Relaxed surfaces of CdGeGa6As8 (P-42m)

Miller indices refer to the conventional cell with roughly a = 5.7 Å, c = 11.4 Å. A slab's termination, or an adsorbate's site, needn't be the most stable one. Unless it was free, the lattice is the bulk crystal's, which may come from another functional.

A (110) slab (24 As, 3 Cd, 18 Ga and 3 Ge atoms), relaxed in r2SCAN with the first 16 atoms held:
48
Lattice="8.1074 0 0 0 11.3793 0 0 0 24.5923" pbc="T T F"
Cd 0 0 11.244
Ge 4.054 0 11.244
As 1.998 4.286 11.244
As 6.109 4.286 11.244
Ga 0 5.69 11.244
Ga 4.054 5.69 11.244
As 2.105 9.895 11.244
As 6.002 9.895 11.244
As 4.054 1.484 13.192
As 0 7.094 13.242
As 0 1.484 13.349
Ga 2.027 2.88 13.271
Ga 6.081 2.88 13.271
As 4.054 7.094 13.299
Ga 2.027 8.499 13.271
Ga 6.081 8.499 13.271
As 2.024 4.133 7.013
As 6.084 4.133 7.013
As 1.863 9.7 6.983
As 6.244 9.7 6.983
Cd 4.054 10.967 7.495
Ga 4.054 5.293 7.637
Ga 0 5.317 7.713
Ge 0 10.973 7.685
As 0 1.526 9.089
Ga 2.058 2.912 9.169
Ga 6.049 2.912 9.169
As 4.054 7.118 9.204
Ga 2.042 8.545 9.164
Ga 6.065 8.545 9.164
As 4.054 1.473 9.261
As 0 7.158 9.301
As 2.047 4.299 15.279
As 6.061 4.299 15.279
Ga 0 5.7 15.324
As 2.005 9.972 15.268
As 6.102 9.972 15.268
Ge 0 11.369 15.316
Ga 4.054 5.728 15.363
Cd 4.054 0.229 15.548
Ga 1.962 8.119 16.823
Ga 6.146 8.119 16.823
Ga 2.076 2.504 16.922
Ga 6.032 2.504 16.922
As 0 1.227 17.441
As 0 6.872 17.515
As 4.054 7.03 17.457
As 4.054 1.529 17.88

A (103) slab (64 As, 8 Cd, 48 Ga and 8 Ge atoms), relaxed in r2SCAN:
128
Lattice="11.4655 0 0 0 20.6221 0 0 0 27.0334" pbc="T T F"
As 9.95 9.981 7.405
As 1.263 20.305 7.496
As 4.686 9.474 7.624
As 7.83 19.684 7.871
Ga 0.075 8.431 7.983
As 3.948 13.657 8.019
As 9.879 13.89 8.045
Ge 2.072 18.088 7.968
As 1.348 3.483 8.244
As 7.131 3.391 8.254
Ga 5.273 11.635 8.325
Ga 11.191 11.883 8.419
Ga 2.58 1.406 8.542
Ga 8.355 1.329 8.625
Cd 11.343 16.034 8.588
As 7 7.426 8.837
Cd 5.397 15.573 8.872
As 4.268 17.942 9.044
As 9.637 18.249 8.987
Ga 2.675 5.144 9.292
Ga 8.26 5.335 9.274
As 1.625 7.417 9.386
Ga 8.511 9.301 9.446
Ga 3.154 9.492 9.419
As 7.347 11.526 9.645
Ga 5.933 19.737 9.566
Ga 11.403 19.853 9.598
As 1.612 11.455 9.842
As 4.449 1.08 10.036
As 10.17 1.238 10.189
Ge 2.882 13.529 10.199
Ge 8.707 13.535 10.179
Ga 5.85 3.071 10.341
Ga 0.151 3.173 10.423
As 1.456 15.512 10.681
As 7.27 15.485 10.663
As 4.476 5.053 10.885
As 10.146 5.059 10.865
Ga 5.874 7.145 11.02
Ga 2.944 17.441 11.11
Ga 8.627 17.524 11.107
Ga 11.462 7.081 11.299
As 4.319 8.998 11.542
As 9.975 9.018 11.458
As 1.454 19.379 11.515
Cd 5.843 11.108 11.737
As 7.177 19.414 11.668
Cd 0.061 11.042 11.899
Ga 2.935 0.696 12.015
Ga 8.647 0.762 12.095
As 10.046 13.148 12.213
As 4.281 13.153 12.209
As 1.513 2.707 12.405
As 7.18 2.728 12.398
Ga 5.814 15.046 12.633
Ga 0.041 15.066 12.656
Ga 2.954 4.654 12.84
Ga 8.662 4.667 12.827
As 7.267 6.705 13.046
As 4.398 17.033 13.038
As 10.081 17.043 13.029
As 1.55 6.673 13.168
Ge 2.939 8.672 13.541
Ge 8.672 8.667 13.492
Ga 0.029 18.977 13.452
Ga 5.762 18.984 13.581
As 7.283 10.666 13.865
As 4.348 0.296 14.004
As 10.131 0.306 13.995
As 1.534 10.634 13.987
Ga 2.929 12.673 14.206
Ga 8.687 12.685 14.194
Ga 0.081 2.293 14.401
Ga 5.774 2.274 14.377
As 1.448 14.611 14.636
As 7.246 14.632 14.628
As 4.313 4.191 14.82
As 10.014 4.186 14.824
Ga 2.914 16.577 14.939
Ga 8.668 16.644 15.018
Cd 5.794 6.297 15.134
Cd 0.11 6.231 15.296
As 1.444 18.548 15.365
As 10.052 8.342 15.491
As 7.186 18.582 15.518
As 4.243 8.321 15.575
Ga 5.729 10.258 15.734
Ga 2.894 20.437 15.927
Ga 8.676 20.52 15.924
Ga 0.141 10.194 16.013
As 10.209 12.287 16.148
As 4.413 12.28 16.169
As 7.189 1.827 16.352
As 1.537 1.855 16.37
Ga 5.884 14.166 16.61
Ga 0.117 14.268 16.692
Ge 8.614 3.81 16.834
As 4.437 16.101 16.845
Ge 2.974 3.804 16.854
As 10.182 16.259 16.997
As 7.345 5.885 17.191
As 1.614 5.813 17.389
Ga 5.67 18.108 17.436
Ga 0.2 18.225 17.467
Ga 8.887 7.847 17.615
Ga 2.779 8.039 17.587
As 7.358 9.922 17.647
Ga 8.407 12.195 17.741
Ga 2.527 12.004 17.759
As 3.904 19.713 18.047
As 10 20.019 17.989
Cd 11.13 1.767 18.161
As 1.267 9.913 18.196
Cd 5.61 1.305 18.445
Ga 2.622 16.01 18.408
Ga 8.313 15.933 18.491
Ga 5.459 5.456 18.615
Ga 11.006 5.704 18.708
As 1.399 13.948 18.779
As 7.08 13.856 18.789
As 4.146 3.449 18.989
As 9.681 3.682 19.014
Ga 5.807 8.908 19.05
Ge 7.804 19.874 19.066
As 2.097 18.278 19.163
As 10.418 7.865 19.409
As 6.996 17.656 19.537
As 4.217 7.358 19.628

A (102) slab (24 As, 3 Cd, 18 Ga and 3 Ge atoms), relaxed in r2SCAN with the first 16 atoms held:
48
Lattice="5.7328 0 0 0 16.1539 0 0 0 24.5839" pbc="T T F"
As 4.244 1.845 11.248
Ga 0 16.038 11.228
Cd 0 3.947 11.253
As 4.244 6.049 11.259
Ga 0 8.01 11.279
As 4.32 10.032 11.252
Ga 0 12.024 11.253
As 4.32 14.016 11.255
As 1.413 12.01 13.245
Ga 2.866 14.003 13.248
As 1.488 16.043 13.19
Ge 2.866 1.913 13.273
Ga 2.866 5.976 13.298
As 1.413 7.969 13.3
Ga 2.866 9.989 13.273
As 1.488 3.936 13.356
As 4.024 5.847 7.047
As 3.995 10.218 6.963
As 4.225 1.915 7.077
As 4.127 14.082 7.067
Cd 5.32 8.065 7.469
Ga 5.358 3.953 7.727
Ga 5.292 12.064 7.713
Ga 5.336 16.045 7.714
Ga 2.901 1.911 9.147
As 1.55 3.969 9.172
Ge 2.892 6.028 9.18
Ga 2.94 10.016 9.153
Ga 2.874 14.028 9.193
As 1.458 16.062 9.244
As 1.471 8.021 9.27
As 1.442 12.009 9.277
As 4.308 1.953 15.289
As 4.361 5.966 15.281
As 4.334 9.955 15.282
Ga 5.729 11.966 15.279
As 4.292 13.968 15.269
Ga 0.048 3.945 15.378
Ga 0.055 7.965 15.364
Cd 0.168 16.031 15.467
Ga 2.488 5.927 16.841
Ga 2.486 9.976 16.827
Ga 2.505 1.928 16.906
Ge 2.526 14.012 16.87
As 1.302 7.967 17.511
As 1.262 12.03 17.46
As 1.256 3.922 17.557
As 1.561 15.981 17.792

A (211) slab (40 As, 5 Cd, 30 Ga and 5 Ge atoms), relaxed in r2SCAN with the first 28 atoms held:
80
Lattice="12.7418 0 0 5.1585 11.7351 0 0 0 26.5758" pbc="T T F"
As 14.737 5.451 11.203
As 10.858 11.34 11.232
Ge 11.452 1.967 11.575
Ga 7.661 7.835 11.575
As 10.746 4.297 11.85
As 7.042 10.177 11.883
Ga 7.59 0.864 12.192
Ga 3.862 6.704 12.208
As 6.971 3.227 12.535
As 15.977 9.053 12.598
Cd 12.742 5.601 12.825
Ga 8.95 11.469 12.825
As 12.086 8.071 13.148
As 3.192 2.127 13.151
Ga 8.88 4.498 13.443
Ga 5.151 10.338 13.458
As 12.158 0.984 13.704
As 8.279 6.873 13.733
Ga 5.081 3.367 14.076
Ge 14.031 9.235 14.076
As 4.463 5.71 14.384
As 13.326 11.565 14.351
Ga 1.283 2.237 14.709
Ga 10.17 8.132 14.693
As 9.55 10.495 15.036
As 13.398 4.586 15.1
Cd 10.163 1.134 15.326
Ga 6.371 7.001 15.326
As 6.986 0.563 7.419
As 3.029 6.487 7.418
Ga 3.009 4.045 7.771
As 11.932 5.484 7.885
Cd 13.247 3.268 7.982
Ga 11.992 9.964 7.976
As 8.256 11.271 7.958
Ga 9.61 9.36 8.342
As 4.747 9.993 8.286
As 8.179 4.236 8.528
Ga 8.424 1.871 8.841
Ga 4.646 7.694 8.787
Ga 5.044 0.645 8.984
Ge 13.885 6.428 9.014
As 4.502 2.989 9.439
As 13.438 8.773 9.514
Ga 10.193 5.194 9.581
Ga 6.489 11.03 9.627
As 13.371 1.691 10.064
As 9.573 7.617 10.093
Cd 15.647 10.045 10.118
Ga 6.452 4.228 10.277
As 9.553 0.717 10.681
As 5.769 6.585 10.679
Ga 2.535 3.052 10.941
Ga 11.468 8.955 10.976
As 9.584 3.621 15.539
As 5.836 9.398 15.565
Ga 2.591 5.817 16.015
Ga 11.485 11.686 15.998
As 5.802 2.368 16.257
As 14.759 8.213 16.286
Ge 11.404 4.771 16.607
Ga 7.677 10.522 16.681
As 1.952 1.285 16.953
As 10.806 7.189 16.952
Ga 7.798 3.559 17.134
Ga 4.066 9.251 17.18
Ga 3.751 2.945 17.437
As 7.013 5.829 17.447
As 16.177 11.619 17.614
Cd 12.694 8.9 17.676
Ga 12.508 1.721 17.947
Ga 8.625 7.502 17.962
Ge 8.956 0.631 18.425
As 3.011 5.039 18.378
As 12.008 11.26 18.441
Ga 4.991 6.416 18.557
As 11.406 3.672 18.872
As 7.607 9.426 18.955
As 9.058 2.886 19.221
As 5.215 8.692 19.322

A (110) slab (48 As, 6 Cd, 36 Ga and 6 Ge atoms), relaxed in r2SCAN:
96
Lattice="8.1074 0 0 0 22.7586 0 0 0 26.6973" pbc="T T F"
As 0 1.508 6.813
As 4.054 6.833 7.041
As 0 6.996 7.099
As 4.054 1.263 7.213
Ga 1.98 2.489 7.736
Ga 6.128 2.489 7.736
Ga 2.09 8.066 7.734
Ga 6.017 8.066 7.734
Cd 0 22.678 8.987
As 2.031 15.72 9.091
As 6.076 15.72 9.091
As 2.216 21.169 9.107
As 5.892 21.169 9.107
Ga 0 5.707 9.209
Ge 4.054 11.435 9.233
Ga 4.054 5.694 9.261
As 2.131 9.949 9.266
As 5.976 9.949 9.266
Ge 4.054 0.025 9.353
As 2.008 4.309 9.363
As 6.099 4.309 9.363
Cd 0 11.315 9.538
Ga 0 16.867 9.768
Ga 4.054 16.896 9.831
As 4.054 12.993 11.135
As 0 7.106 11.248
Ga 2.044 14.45 11.208
Ga 6.063 14.45 11.208
As 0 1.434 11.29
As 4.054 1.583 11.295
As 4.054 7.172 11.283
Ga 2.022 20.098 11.259
Ga 6.085 20.098 11.259
Ga 1.988 2.911 11.402
Ga 6.119 2.911 11.402
Ga 1.999 8.542 11.36
Ga 6.109 8.542 11.36
As 0 13.063 11.382
As 0 18.663 11.369
As 4.054 18.674 11.487
Ga 0 5.785 13.346
Ga 4.054 5.781 13.287
As 1.936 10.015 13.306
As 6.171 10.015 13.306
Ge 0 11.511 13.338
Cd 4.054 11.478 13.287
As 2.048 15.748 13.317
As 6.059 15.748 13.317
Ge 0 0.131 13.359
Cd 4.054 0.099 13.41
As 2.048 4.369 13.38
As 6.059 4.369 13.38
Ga 0 17.164 13.351
Ga 4.054 17.16 13.41
As 1.936 21.394 13.391
As 6.171 21.394 13.391
As 4.054 7.294 15.21
As 0 1.684 15.316
As 0 7.283 15.328
Ga 1.988 14.291 15.295
Ga 6.119 14.291 15.295
Ga 1.999 19.922 15.337
Ga 6.109 19.922 15.337
Ga 2.022 8.718 15.438
Ga 6.085 8.718 15.438
As 0 12.814 15.407
As 4.054 12.962 15.402
As 0 18.486 15.449
As 4.054 18.551 15.414
Ga 2.044 3.071 15.49
Ga 6.063 3.071 15.49
As 4.054 1.613 15.562
Ga 0 5.488 16.929
Ga 4.054 5.516 16.866
Cd 0 22.694 17.16
Ge 4.054 11.404 17.344
As 2.008 15.688 17.335
As 6.099 15.688 17.335
Ga 4.054 17.073 17.436
As 2.131 21.328 17.431
As 5.976 21.328 17.431
Ge 4.054 0.055 17.465
Ga 0 17.086 17.488
As 2.031 4.341 17.607
As 6.076 4.341 17.607
As 2.216 9.79 17.59
As 5.892 9.79 17.59
Cd 0 11.298 17.711
Ga 1.98 13.868 18.961
Ga 6.128 13.868 18.961
Ga 2.09 19.445 18.963
Ga 6.017 19.445 18.963
As 4.054 12.642 19.485
As 0 18.375 19.598
As 4.054 18.212 19.657
As 0 12.887 19.884

A (110) slab (48 As, 6 Cd, 36 Ga and 6 Ge atoms), relaxed in r2SCAN:
96
Lattice="8.1074 0 0 0 22.7586 0 0 0 26.6973" pbc="T T F"
As 0 1.51 6.81
As 4.054 6.831 7.034
As 0 6.994 7.088
As 4.054 1.258 7.229
Ga 1.98 2.485 7.741
Ga 6.127 2.485 7.741
Ga 2.089 8.07 7.725
Ga 6.019 8.07 7.725
Cd 0 22.702 8.993
As 2.031 15.72 9.098
As 6.077 15.72 9.098
As 2.206 21.188 9.136
As 5.901 21.188 9.136
Ga 0 5.711 9.199
Ge 4.054 11.476 9.151
Ga 4.054 5.694 9.251
As 2.148 9.952 9.254
As 5.959 9.952 9.254
Ge 4.054 0.017 9.368
As 2.006 4.31 9.36
As 6.101 4.31 9.36
Cd 0 11.288 9.524
Ga 0 16.864 9.779
Ga 4.054 16.892 9.839
As 4.054 12.974 11.124
As 0 7.109 11.238
Ga 2.052 14.437 11.209
Ga 6.056 14.437 11.209
As 0 1.435 11.308
As 4.054 1.583 11.305
As 4.054 7.167 11.276
Ga 2.002 8.545 11.336
Ga 6.106 8.545 11.336
Ga 2.022 20.095 11.279
Ga 6.085 20.095 11.279
Ga 1.991 2.913 11.399
Ga 6.117 2.913 11.399
As 0 13.053 11.365
As 0 18.663 11.379
As 4.054 18.671 11.494
Ga 0 5.788 13.335
Ga 4.054 5.775 13.278
As 1.938 10.011 13.289
As 6.169 10.011 13.289
Ge 0 11.506 13.32
Cd 4.054 11.479 13.28
As 2.044 15.747 13.316
As 6.063 15.747 13.316
Ge 0 0.126 13.377
Cd 4.054 0.099 13.418
As 2.044 4.367 13.381
As 6.063 4.367 13.381
Ga 0 17.168 13.362
Ga 4.054 17.155 13.42
As 1.938 21.391 13.408
As 6.169 21.391 13.408
As 4.054 7.292 15.204
As 0 1.674 15.332
As 0 7.284 15.318
Ga 1.991 14.292 15.298
Ga 6.117 14.292 15.298
Ga 2.022 8.716 15.418
Ga 6.085 8.716 15.418
As 0 12.814 15.389
As 4.054 12.962 15.393
As 4.054 18.546 15.422
Ga 2.002 19.924 15.361
Ga 6.106 19.924 15.361
Ga 2.052 3.058 15.488
Ga 6.056 3.058 15.488
As 0 18.489 15.46
As 4.054 1.594 15.574
Ga 0 5.485 16.919
Ga 4.054 5.512 16.859
Cd 0 22.667 17.173
Ge 4.054 11.396 17.329
As 2.006 15.689 17.337
As 6.101 15.689 17.337
Ga 4.054 17.073 17.447
As 2.148 21.331 17.444
As 5.959 21.331 17.444
Ge 4.054 0.097 17.546
Ga 0 17.09 17.499
As 2.031 4.34 17.6
As 6.077 4.34 17.6
As 2.206 9.809 17.561
As 5.901 9.809 17.561
Cd 0 11.323 17.704
Ga 1.98 13.864 18.956
Ga 6.127 13.864 18.956
Ga 2.089 19.449 18.972
Ga 6.019 19.449 18.972
As 4.054 12.638 19.468
As 0 18.373 19.609
As 4.054 18.211 19.664
As 0 12.89 19.887
